Relaxed structures: Fm-3m K2SnCl6(111) on P63/m Ba4Ta2O9(0001)

3 cells of K2SnCl6(111) on 4 of Ba4Ta2O9(0001), with [11-2] along [1-210]; the film is strained by +0.3% and +0.3% in the plane and +0.0% along its normal. The learned potential PET-MAD placed the film on the substrate, for up to three pairs of terminations. DFT then relaxed up to 6 Å on each side of the interface, with the rest of the substrate held and the rest of the film rigid, and the same atoms of each slab alone.

The interface (48 Ba, 72 Cl, 24 K, 108 O, 12 Sn and 24 Ta atoms), relaxed in r2SCAN+rVV10:
288
Lattice="6.0694 10.5126 0 -12.1389 0 0 0 0 60.48" pbc="T T F"
Ba -6.033 10.47 7.005
Ba 0.036 10.47 7.005
O -4.056 10.033 8.322
O 2.014 10.033 8.322
O -6.428 1.758 8.49
O -0.359 1.758 8.49
O -4.518 4.026 8.541
O 1.551 4.026 8.541
O -3.463 7.179 8.517
O 2.607 7.179 8.517
O -1.27 9.132 8.483
O 4.799 9.132 8.483
O -7.381 4.54 8.572
O -1.311 4.54 8.572
Ba -6.027 6.808 8.836
Ba 0.042 6.808 8.836
Ba -9.107 1.915 8.963
Ba -3.038 1.915 8.963
Ta -6.088 3.471 9.347
Ta -0.018 3.471 9.347
Ta -2.981 8.76 9.325
Ta 3.088 8.76 9.325
Ba -9.096 5.264 10.664
Ba -3.027 5.264 10.664
O -5.811 5 10.826
O 0.258 5 10.826
O -1.855 7.766 10.82
O 4.215 7.766 10.82
O -4.467 8.309 10.79
O 1.602 8.309 10.79
O -2.719 10.291 10.824
O 3.35 10.291 10.824
Ba -6.073 0.001 10.921
Ba -0.004 0.001 10.921
O -4.894 2.469 10.854
O 1.175 2.469 10.854
O -7.532 2.931 10.867
O -1.462 2.931 10.867
Ta -6.069 3.504 12.317
Ta 0 3.504 12.317
Ta -3.035 8.761 12.317
Ta 3.035 8.761 12.317
Ba -9.104 1.752 12.764
Ba -3.035 1.752 12.764
Ba -6.069 7.008 12.764
Ba 0 7.008 12.764
O -6.485 1.862 13.161
O -0.415 1.862 13.161
O -4.439 3.966 13.161
O 1.63 3.966 13.161
O -7.284 4.685 13.161
O -1.214 4.685 13.161
O -3.45 7.118 13.161
O 2.619 7.118 13.161
O -1.405 9.222 13.161
O 4.665 9.222 13.161
O -4.249 9.941 13.161
O 1.82 9.941 13.161
Ba -6.069 0 14.935
Ba 0 0 14.935
Ba -3.035 5.256 14.935
Ba 3.035 5.256 14.935
O -7.89 0.571 16.709
O -1.82 0.571 16.709
O -10.734 1.291 16.709
O -4.665 1.291 16.709
O -8.689 3.394 16.709
O -2.619 3.394 16.709
O -4.855 5.827 16.709
O 1.215 5.827 16.709
O -7.7 6.547 16.709
O -1.63 6.547 16.709
O -5.654 8.651 16.709
O 0.416 8.651 16.709
Ba -6.069 3.504 17.106
Ba 0 3.504 17.106
Ba -3.035 8.761 17.106
Ba 3.035 8.761 17.106
Ta -9.104 1.752 17.553
Ta -3.035 1.752 17.553
Ta -6.069 7.008 17.553
Ta 0 7.008 17.553
Ba -6.069 0 19.039
Ba 0 0 19.039
O -9.394 0.235 19.039
O -3.325 0.235 19.039
O -7.645 2.26 19.039
O -1.576 2.26 19.039
O -10.273 2.762 19.039
O -4.204 2.762 19.039
Ba -3.035 5.256 19.039
Ba 3.035 5.256 19.039
O -6.359 5.491 19.039
O -0.29 5.491 19.039
O -4.61 7.516 19.039
O 1.459 7.516 19.039
O -7.239 8.018 19.039
O -1.169 8.018 19.039
Ta -9.104 1.752 20.525
Ta -3.035 1.752 20.525
Ta -6.069 7.008 20.525
Ta 0 7.008 20.525
Ba -6.069 3.504 20.973
Ba 0 3.504 20.973
Ba -3.035 8.761 20.973
Ba 3.035 8.761 20.973
O -7.89 0.571 21.37
O -1.82 0.571 21.37
O -10.734 1.291 21.37
O -4.665 1.291 21.37
O -8.689 3.394 21.37
O -2.619 3.394 21.37
O -4.855 5.827 21.37
O 1.215 5.827 21.37
O -7.7 6.547 21.37
O -1.63 6.547 21.37
O -5.654 8.651 21.37
O 0.416 8.651 21.37
Ba -6.069 0 23.144
Ba 0 0 23.144
Ba -3.035 5.256 23.144
Ba 3.035 5.256 23.144
O -6.485 1.862 24.918
O -0.415 1.862 24.918
O -4.439 3.966 24.918
O 1.63 3.966 24.918
O -7.284 4.685 24.918
O -1.214 4.685 24.918
O -3.45 7.118 24.918
O 2.619 7.118 24.918
O -1.405 9.222 24.918
O 4.665 9.222 24.918
O -4.249 9.941 24.918
O 1.82 9.941 24.918
Ba -9.104 1.752 25.314
Ba -3.035 1.752 25.314
Ba -6.069 7.008 25.314
Ba 0 7.008 25.314
Ta -6.069 3.503 25.764
Ta 0 3.506 25.766
Ta -3.036 8.76 25.758
Ta 3.035 8.76 25.755
O -4.899 2.494 27.246
O 0.297 5.029 27.24
Ba -3.035 5.262 27.182
Ba 3.025 5.26 27.211
O -1.871 7.753 27.244
O 4.212 7.75 27.233
O -4.507 8.236 27.223
O 1.581 8.21 27.226
O 3.305 10.267 27.247
Ba 0 -0.001 27.3
O 1.172 2.508 27.265
O -7.519 3.015 27.27
O -1.449 3.021 27.272
O -5.777 5.021 27.258
O -2.768 10.27 27.256
Ba -0.002 10.509 27.298
Ta -6.063 3.486 28.748
Ta 3.026 8.744 28.744
Ta -3.064 8.771 28.744
Ta 0.024 3.509 28.751
Ba -6.101 7.071 29.102
Ba 0.019 7.116 29.119
Ba -3.03 1.637 29.159
Ba -9.105 1.683 29.192
O 1.725 9.842 29.519
O -4.332 9.891 29.547
O -6.471 1.855 29.553
O -0.42 1.901 29.588
O -4.384 3.92 29.566
O 1.684 3.981 29.578
O -1.139 4.757 29.62
O 2.702 7.045 29.567
O -3.467 7.075 29.551
O -1.467 9.255 29.588
O 4.621 9.283 29.562
O -7.235 4.691 29.658
Ba -3.025 5.245 31.103
Ba -9.084 5.231 31.248
K -6.119 0.031 31.323
K 6.019 10.498 31.344
Cl -8.532 1.908 32.597
Cl 0.745 7.696 32.634
Cl -3.204 0.21 32.814
Cl 0.319 2.885 32.751
Cl -5.794 5.585 32.976
Cl -2.849 7.278 33.688
Cl 3.909 7.639 33.827
Cl -3.02 3.782 33.922
Sn -10.152 2.217 34.416
Cl -9.464 4.588 34.436
Sn 2.023 9.042 34.352
Cl -4.795 10.444 34.402
K -0.32 5.392 34.497
Cl 0.09 10.435 34.744
Sn -4.307 5.681 34.888
Cl -5.359 7.496 36.099
Cl 1.11 7.502 36.128
Cl -8.562 1.796 36.212
Cl -5.565 4.078 36.192
Cl 0.381 2.832 36.252
K -2.401 9.136 36.317
Cl 3.3 9.933 36.273
K -2.638 2.394 36.576
Cl -2.538 5.708 36.641
K -8.13 6.086 36.608
Cl -7.33 0.517 39.205
Cl -1.268 0.57 39.207
K -10.354 2.298 39.187
Cl -4.256 2.301 39.209
Cl -1.26 4.021 39.205
Cl -7.337 4.074 39.207
K -4.285 5.802 39.187
Cl 1.814 5.805 39.209
Cl -7.33 7.525 39.205
Cl -1.268 7.578 39.207
Cl -4.256 9.309 39.209
K 1.785 9.306 39.187
Sn -2.261 2.297 40.612
Sn -8.331 5.802 40.612
Sn -2.261 9.306 40.612
Cl -9.322 0.523 42.015
Cl -3.262 0.571 42.015
K -6.308 2.298 42.038
Cl -0.27 2.296 42.019
Cl -3.253 4.028 42.015
Cl -9.331 4.075 42.015
Cl -6.34 5.8 42.019
K -0.238 5.803 42.038
Cl 2.816 7.532 42.015
Cl -3.262 7.579 42.015
K -6.308 9.307 42.038
Cl -0.27 9.305 42.019
Cl -11.376 0.517 44.909
Cl -5.314 0.57 44.911
Cl -8.302 2.301 44.913
K -2.262 2.298 44.89
Cl -5.306 4.021 44.909
Cl 0.756 4.074 44.911
K -8.331 5.802 44.89
Cl -2.232 5.805 44.913
Cl 0.763 7.525 44.909
Cl -5.314 7.578 44.911
K -2.262 9.306 44.89
Cl 3.837 9.309 44.913
Sn -6.308 2.297 46.315
Sn -0.238 5.802 46.315
Sn -6.308 9.306 46.315
Cl -1.23 0.523 47.718
Cl -7.308 0.571 47.719
K -10.354 2.298 47.741
Cl -4.317 2.296 47.723
Cl -7.299 4.028 47.718
Cl -1.239 4.075 47.719
K -4.285 5.803 47.741
Cl 1.753 5.8 47.723
Cl -1.23 7.532 47.718
Cl -7.308 7.579 47.719
Cl -4.317 9.305 47.723
K 1.785 9.307 47.741
Cl -3.274 0.491 50.6
Cl -9.386 0.579 50.602
K -6.307 2.302 50.556
Cl -0.186 2.32 50.604
Cl -9.343 3.995 50.6
Cl -3.316 4.083 50.602
Cl -6.255 5.825 50.604
K -0.237 5.806 50.556
Cl -3.274 7.499 50.6
Cl 2.753 7.588 50.602
K -6.307 9.31 50.556
Cl -0.186 9.329 50.604
Sn -10.352 2.299 52.06
Sn -4.283 5.803 52.06
Sn 1.786 9.307 52.06
K -2.264 2.299 53.094
K -8.333 5.804 53.094
K -2.264 9.308 53.094
Cl -11.386 0.573 53.422
Cl -5.262 0.556 53.417
Cl -8.339 2.272 53.42
Cl -5.316 4.077 53.422
Cl 0.807 4.06 53.417
Cl -2.27 5.776 53.42
Cl -5.262 7.564 53.417
Cl 0.753 7.581 53.422
Cl 3.8 9.28 53.42

The strained slab of Fm-3m K2SnCl6(111) alone (72 Cl, 24 K and 12 Sn atoms), relaxed in r2SCAN+rVV10:
108
Lattice="6.0694 10.5126 0 -12.1389 0 0 0 0 33.6" pbc="T T F"
Cl -9.618 0.439 6.84
Cl -3.095 0.409 6.842
Cl -0.258 2.574 6.831
Cl -9.158 3.914 6.843
Cl -3.551 3.945 6.839
Cl -6.331 6.078 6.84
Cl -3.1 7.423 6.839
Cl 2.516 7.444 6.839
Cl -0.261 9.58 6.835
K -6.351 2.305 7.183
K -0.29 5.814 7.181
K -6.347 9.314 7.181
Sn -10.395 2.31 8.183
Sn -4.326 5.814 8.186
Sn 1.742 9.313 8.183
Cl -5.11 0.613 9.649
Cl -11.574 0.726 9.645
Cl 0.959 4.12 9.647
Cl -5.502 4.228 9.647
Cl 0.564 7.732 9.649
Cl 3.702 9.09 9.649
Cl -8.44 2.082 9.655
K -2.311 2.297 9.704
Cl -2.369 5.584 9.65
K -8.377 5.808 9.706
Cl -5.113 7.622 9.653
K -2.308 9.318 9.705
K -10.4 2.307 12.533
K -4.331 5.811 12.533
K 1.739 9.315 12.533
Cl -7.376 0.526 12.552
Cl -1.313 0.578 12.554
Cl -4.301 2.31 12.556
Cl -1.306 4.03 12.552
Cl -7.383 4.083 12.554
Cl 1.768 5.814 12.556
Cl -7.376 7.534 12.552
Cl -1.313 7.587 12.554
Cl -4.301 9.318 12.556
Sn -2.307 2.306 13.959
Sn -8.377 5.811 13.959
Sn -2.307 9.315 13.959
Cl -9.368 0.532 15.362
Cl -3.308 0.58 15.362
K -6.354 2.307 15.385
Cl -0.316 2.305 15.366
Cl -3.299 4.037 15.362
Cl -9.377 4.084 15.362
Cl -6.386 5.809 15.366
K -0.284 5.811 15.385
Cl 2.771 7.541 15.362
Cl -3.308 7.588 15.362
K -6.354 9.316 15.385
Cl -0.316 9.313 15.366
K -2.308 2.307 18.237
K -8.377 5.811 18.237
K -2.308 9.315 18.237
Cl -11.422 0.526 18.256
Cl -5.36 0.578 18.258
Cl -8.348 2.31 18.259
Cl -5.352 4.03 18.256
Cl 0.71 4.083 18.258
Cl -2.278 5.814 18.259
Cl 0.717 7.534 18.256
Cl -5.36 7.587 18.258
Cl 3.791 9.318 18.259
Sn -6.354 2.306 19.662
Sn -0.284 5.811 19.662
Sn -6.354 9.315 19.662
Cl -1.276 0.532 21.065
Cl -7.354 0.58 21.066
K -10.4 2.307 21.088
Cl -4.363 2.305 21.07
Cl -7.345 4.037 21.065
Cl -1.285 4.084 21.066
K -4.331 5.811 21.088
Cl 1.707 5.809 21.07
Cl -1.276 7.541 21.065
Cl -7.354 7.588 21.066
Cl -4.363 9.313 21.07
K 1.739 9.316 21.088
Cl -3.32 0.5 23.947
Cl -9.432 0.588 23.949
K -6.353 2.311 23.903
Cl -9.389 4.004 23.947
Cl -3.362 4.092 23.949
K -0.283 5.815 23.903
Cl -3.32 7.508 23.947
Cl 2.707 7.597 23.949
K -6.353 9.319 23.903
Cl -0.232 2.329 23.95
Cl -6.301 5.833 23.95
Cl -0.232 9.338 23.95
Sn -10.398 2.308 25.407
Sn -4.329 5.812 25.407
Sn 1.74 9.316 25.407
K -2.31 2.308 26.44
K -8.379 5.812 26.44
K -2.31 9.317 26.44
Cl -11.431 0.581 26.769
Cl -5.308 0.565 26.764
Cl -8.385 2.281 26.767
Cl -5.362 4.086 26.769
Cl 0.761 4.069 26.764
Cl -2.316 5.785 26.767
Cl -5.308 7.573 26.764
Cl 0.708 7.59 26.769
Cl 3.754 9.289 26.767
